Relaxed surfaces of Sr2Ru3O8 (C2/m)

Miller indices refer to the conventional cell with roughly a = 11.5 Å, b = 6.4 Å, c = 5.3 Å, beta = 110.6°. A slab's termination, or an adsorbate's site, needn't be the most stable one. Unless it was free, the lattice is the bulk crystal's, which may come from another functional.

A (100) slab (32 O, 12 Ru and 8 Sr atoms), relaxed in RPBE:
52
Lattice="5.3897 0 0 0.0002 12.8509 0 0 0 25.622" pbc="T T F"
Sr 3.336 6.423 8.154
Sr 3.337 12.848 8.154
O 0.171 6.423 8.878
O 0.171 12.849 8.878
O 2.327 1.846 9.065
O 5.102 3.211 9.116
O 2.327 4.574 9.065
O 2.327 8.272 9.065
O 5.102 9.637 9.116
O 2.327 11 9.065
Ru 0.653 4.839 10.05
Ru 0.653 11.264 10.05
Ru 0.653 1.582 10.051
Ru 3.347 3.21 10.093
Ru 0.653 8.008 10.051
Ru 3.347 9.636 10.093
O 4.369 1.793 11.125
O 1.516 3.209 11.092
O 4.369 4.628 11.125
O 1.238 6.423 11.124
O 4.37 8.219 11.125
O 1.516 9.635 11.092
O 4.369 11.054 11.125
O 1.239 12.848 11.124
Sr 3.297 -0.001 12.507
Sr 3.297 6.424 12.507
Sr 0.012 3.213 13.115
Sr 0.012 9.639 13.115
O 1.793 0.002 14.53
O 4.329 1.419 14.497
O 2.071 3.214 14.498
O 4.33 5.009 14.497
O 1.793 6.428 14.53
O 4.329 7.844 14.497
O 2.071 9.64 14.498
O 4.33 11.435 14.497
Ru 5.352 0.002 15.529
Ru 5.352 6.427 15.529
Ru 2.656 1.629 15.571
Ru 2.656 4.799 15.572
Ru 2.656 8.055 15.571
Ru 2.656 11.224 15.572
O 3.597 0 16.506
O 3.597 6.426 16.506
O 0.982 1.366 16.557
O 0.982 5.063 16.557
O 0.982 7.791 16.557
O 0.982 11.488 16.557
O 3.138 3.214 16.744
O 3.139 9.639 16.744
Sr 5.362 3.214 17.468
Sr 5.363 9.64 17.468

A (100) slab with H added as an adsorbate (1 H, 64 O, 24 Ru and 16 Sr atoms, net moment 1 μB), relaxed in RPBE with the first 52 atoms held:
105
Lattice="10.7794 0 0 0.0002 12.8509 0 0 0 25.622" pbc="T T F"
Sr 3.336 6.423 6.904
Sr 8.726 6.423 6.904
Sr 3.337 12.848 6.904
Sr 8.726 12.848 6.904
O 0.171 6.423 7.628
O 5.56 6.423 7.628
O 0.171 12.849 7.628
O 5.56 12.849 7.628
O 2.327 1.846 7.815
O 7.717 1.846 7.815
O 2.327 4.574 7.815
O 7.717 4.574 7.815
O 2.327 8.272 7.815
O 7.717 8.272 7.815
O 2.327 11 7.815
O 7.717 11 7.815
O 5.102 3.211 7.866
O 10.492 3.211 7.866
O 5.102 9.637 7.866
O 10.492 9.637 7.866
Ru 0.653 1.582 8.801
Ru 6.043 1.582 8.801
Ru 3.347 3.21 8.843
Ru 8.737 3.21 8.843
Ru 0.653 4.839 8.8
Ru 6.042 4.839 8.8
Ru 0.653 8.008 8.801
Ru 6.043 8.008 8.801
Ru 3.347 9.636 8.843
Ru 8.737 9.636 8.843
Ru 0.653 11.264 8.8
Ru 6.043 11.264 8.8
O 1.516 3.209 9.842
O 6.906 3.209 9.842
O 1.516 9.635 9.842
O 6.906 9.635 9.842
O 4.369 1.793 9.875
O 9.759 1.793 9.875
O 4.369 4.628 9.875
O 9.759 4.628 9.875
O 1.238 6.423 9.874
O 6.628 6.423 9.874
O 4.37 8.219 9.875
O 9.759 8.219 9.875
O 4.369 11.054 9.875
O 9.759 11.054 9.875
O 1.239 12.848 9.874
O 6.628 12.848 9.874
Sr 3.297 -0.001 11.257
Sr 8.687 -0.001 11.257
Sr 3.297 6.424 11.257
Sr 8.687 6.424 11.257
Sr 0.024 3.215 11.809
Sr 5.418 3.179 11.862
Sr 5.433 9.634 11.872
Sr 10.769 9.656 11.878
O 7.575 9.666 13.141
O 4.268 1.418 13.193
O 4.322 4.984 13.164
O 7.184 6.453 13.249
O 4.292 7.843 13.203
O 9.765 7.783 13.226
O 4.299 11.424 13.179
O 9.77 11.535 13.235
O 7.188 12.843 13.234
O 1.788 0.019 13.331
O 7.433 3.232 13.295
O 2.038 9.634 13.253
O 9.782 1.562 13.427
O 1.83 6.393 13.379
O 1.877 3.263 13.507
O 9.833 4.886 13.464
Ru 5.326 12.817 14.216
Ru 10.747 6.444 14.32
Ru 5.337 6.463 14.256
Ru 2.667 8.081 14.332
Ru 8.053 8.068 14.266
Ru 2.653 11.213 14.315
Ru 8.076 11.241 14.275
Ru 10.776 0.024 14.364
Ru 2.69 1.632 14.408
Ru 7.978 1.613 14.361
Ru 2.81 4.824 14.37
Ru 7.939 4.803 14.359
O 8.952 6.461 15.221
O 6.351 7.892 15.209
O 6.364 11.423 15.207
O 3.621 12.829 15.241
O 8.963 0.006 15.276
O 6.282 1.284 15.277
O 6.314 5.184 15.348
O 3.615 6.48 15.332
O 0.993 11.436 15.317
Sr 10.603 3.246 15.373
O 0.993 7.805 15.375
O 8.585 9.657 15.426
O 1.093 1.276 15.471
O 3.404 3.209 15.456
O 3.184 9.653 15.478
O 8.244 3.172 15.65
O 1.16 5.181 15.731
H 1.512 5.937 16.235
Sr 10.736 9.648 16.298
Sr 5.376 9.665 16.283
Sr 5.629 3.207 16.351

A (100) slab with H added as an adsorbate (1 H, 64 O, 24 Ru and 16 Sr atoms, net moment 1 μB), relaxed in RPBE with the first 52 atoms held:
105
Lattice="10.7794 0 0 0.0002 12.8509 0 0 0 25.622" pbc="T T F"
Sr 3.336 6.423 6.904
Sr 8.726 6.423 6.904
Sr 3.337 12.848 6.904
Sr 8.726 12.848 6.904
O 0.171 6.423 7.628
O 5.56 6.423 7.628
O 0.171 12.849 7.628
O 5.56 12.849 7.628
O 2.327 1.846 7.815
O 7.717 1.846 7.815
O 2.327 4.574 7.815
O 7.717 4.574 7.815
O 2.327 8.272 7.815
O 7.717 8.272 7.815
O 2.327 11 7.815
O 7.717 11 7.815
O 5.102 3.211 7.866
O 10.492 3.211 7.866
O 5.102 9.637 7.866
O 10.492 9.637 7.866
Ru 0.653 1.582 8.801
Ru 6.043 1.582 8.801
Ru 3.347 3.21 8.843
Ru 8.737 3.21 8.843
Ru 0.653 4.839 8.8
Ru 6.042 4.839 8.8
Ru 0.653 8.008 8.801
Ru 6.043 8.008 8.801
Ru 3.347 9.636 8.843
Ru 8.737 9.636 8.843
Ru 0.653 11.264 8.8
Ru 6.043 11.264 8.8
O 1.516 3.209 9.842
O 6.906 3.209 9.842
O 1.516 9.635 9.842
O 6.906 9.635 9.842
O 4.369 1.793 9.875
O 9.759 1.793 9.875
O 4.369 4.628 9.875
O 9.759 4.628 9.875
O 1.238 6.423 9.874
O 6.628 6.423 9.874
O 4.37 8.219 9.875
O 9.759 8.219 9.875
O 4.369 11.054 9.875
O 9.759 11.054 9.875
O 1.239 12.848 9.874
O 6.628 12.848 9.874
Sr 3.297 -0.001 11.257
Sr 8.687 -0.001 11.257
Sr 3.297 6.424 11.257
Sr 8.687 6.424 11.257
Sr 5.408 3.198 11.867
Sr 10.772 3.205 11.853
Sr 5.408 9.649 11.868
Sr 10.778 9.642 11.855
O 9.732 1.407 13.246
O 2.051 3.223 13.247
O 7.46 3.203 13.245
O 4.327 4.999 13.247
O 9.717 5.008 13.229
O 4.33 7.844 13.247
O 9.717 7.845 13.235
O 4.313 1.436 13.287
O 1.784 6.427 13.261
O 7.178 6.425 13.271
O 2.059 9.624 13.251
O 7.455 9.64 13.255
O 4.315 11.415 13.28
O 9.732 11.432 13.251
O 1.804 12.846 13.286
O 7.179 12.846 13.285
Ru 8.052 1.615 14.327
Ru 2.634 1.683 14.308
Ru 2.641 4.817 14.317
Ru 8.049 4.792 14.308
Ru 5.355 6.421 14.265
Ru 10.732 6.426 14.265
Ru 2.646 8.03 14.321
Ru 8.047 8.053 14.315
Ru 2.642 11.164 14.311
Ru 8.051 11.228 14.333
Ru 5.363 12.849 14.319
Ru 10.754 12.846 14.278
O 8.984 6.42 15.245
O 0.975 1.373 15.323
O 6.393 1.366 15.324
O 0.966 5.068 15.3
O 6.382 5.072 15.296
O 3.596 6.42 15.252
O 0.971 7.782 15.304
O 6.382 7.768 15.304
O 0.98 11.469 15.324
O 6.392 11.485 15.329
O 9.004 12.849 15.267
O 3.496 0 15.416
O 3.109 3.245 15.51
O 8.528 3.218 15.488
O 3.124 9.602 15.511
O 8.52 9.626 15.499
Sr 5.362 3.235 16.159
Sr 10.739 3.224 16.221
Sr 5.376 9.61 16.173
Sr 10.736 9.623 16.224
H 3.407 0.006 16.381

A (100) slab (64 O, 24 Ru and 16 Sr atoms), relaxed in RPBE with the first 52 atoms held:
104
Lattice="10.7794 0 0 0.0002 12.8509 0 0 0 25.622" pbc="T T F"
Sr 3.336 6.423 6.904
Sr 8.726 6.423 6.904
Sr 3.337 12.848 6.904
Sr 8.726 12.848 6.904
O 0.171 6.423 7.628
O 5.56 6.423 7.628
O 0.171 12.849 7.628
O 5.56 12.849 7.628
O 2.327 1.846 7.815
O 7.717 1.846 7.815
O 2.327 4.574 7.815
O 7.717 4.574 7.815
O 2.327 8.272 7.815
O 7.717 8.272 7.815
O 2.327 11 7.815
O 7.717 11 7.815
O 5.102 3.211 7.866
O 10.492 3.211 7.866
O 5.102 9.637 7.866
O 10.492 9.637 7.866
Ru 0.653 1.582 8.801
Ru 6.043 1.582 8.801
Ru 3.347 3.21 8.843
Ru 8.737 3.21 8.843
Ru 0.653 4.839 8.8
Ru 6.042 4.839 8.8
Ru 0.653 8.008 8.801
Ru 6.043 8.008 8.801
Ru 3.347 9.636 8.843
Ru 8.737 9.636 8.843
Ru 0.653 11.264 8.8
Ru 6.043 11.264 8.8
O 1.516 3.209 9.842
O 6.906 3.209 9.842
O 1.516 9.635 9.842
O 6.906 9.635 9.842
O 4.369 1.793 9.875
O 9.759 1.793 9.875
O 4.369 4.628 9.875
O 9.759 4.628 9.875
O 1.238 6.423 9.874
O 6.628 6.423 9.874
O 4.37 8.219 9.875
O 9.759 8.219 9.875
O 4.369 11.054 9.875
O 9.759 11.054 9.875
O 1.239 12.848 9.874
O 6.628 12.848 9.874
Sr 3.297 -0.001 11.257
Sr 8.687 -0.001 11.257
Sr 3.297 6.424 11.257
Sr 8.687 6.424 11.257
Sr 0.011 3.21 11.807
Sr 5.404 3.209 11.882
Sr 0.012 9.635 11.89
Sr 5.422 9.634 11.869
O 4.279 1.425 13.215
O 4.284 4.99 13.222
O 4.324 7.823 13.184
O 9.757 7.761 13.224
O 2.121 9.631 13.196
O 7.555 9.634 13.172
O 4.326 11.443 13.182
O 9.755 11.506 13.221
O 7.439 3.211 13.281
O 1.801 6.423 13.33
O 7.201 6.417 13.25
O 1.798 12.834 13.327
O 7.201 12.845 13.253
O 9.789 1.535 13.438
O 9.793 4.88 13.446
O 1.869 3.209 13.468
Ru 5.342 6.438 14.235
Ru 5.341 12.826 14.232
Ru 8.077 8.041 14.283
Ru 2.68 8.07 14.307
Ru 2.681 11.193 14.306
Ru 8.077 11.226 14.283
Ru 2.683 1.601 14.408
Ru 7.995 1.617 14.362
Ru 2.682 4.811 14.411
Ru 7.993 4.801 14.365
Ru 0.001 6.431 14.363
Ru 10.778 12.833 14.359
O 6.372 7.831 15.219
O 6.373 11.435 15.221
O 6.306 1.309 15.292
O 6.312 5.111 15.309
O 8.978 6.436 15.286
O 3.634 6.458 15.251
O 0.995 7.898 15.288
O 0.996 11.366 15.284
O 3.63 12.809 15.25
O 8.978 12.834 15.287
Sr 10.68 3.207 15.404
O 3.251 9.632 15.436
O 8.55 9.632 15.444
O 1.093 1.202 15.471
O 3.274 3.203 15.51
O 1.097 5.209 15.481
O 8.298 3.209 15.6
Sr 5.501 3.209 16.319
Sr 5.432 9.634 16.276
Sr 10.706 9.634 16.333
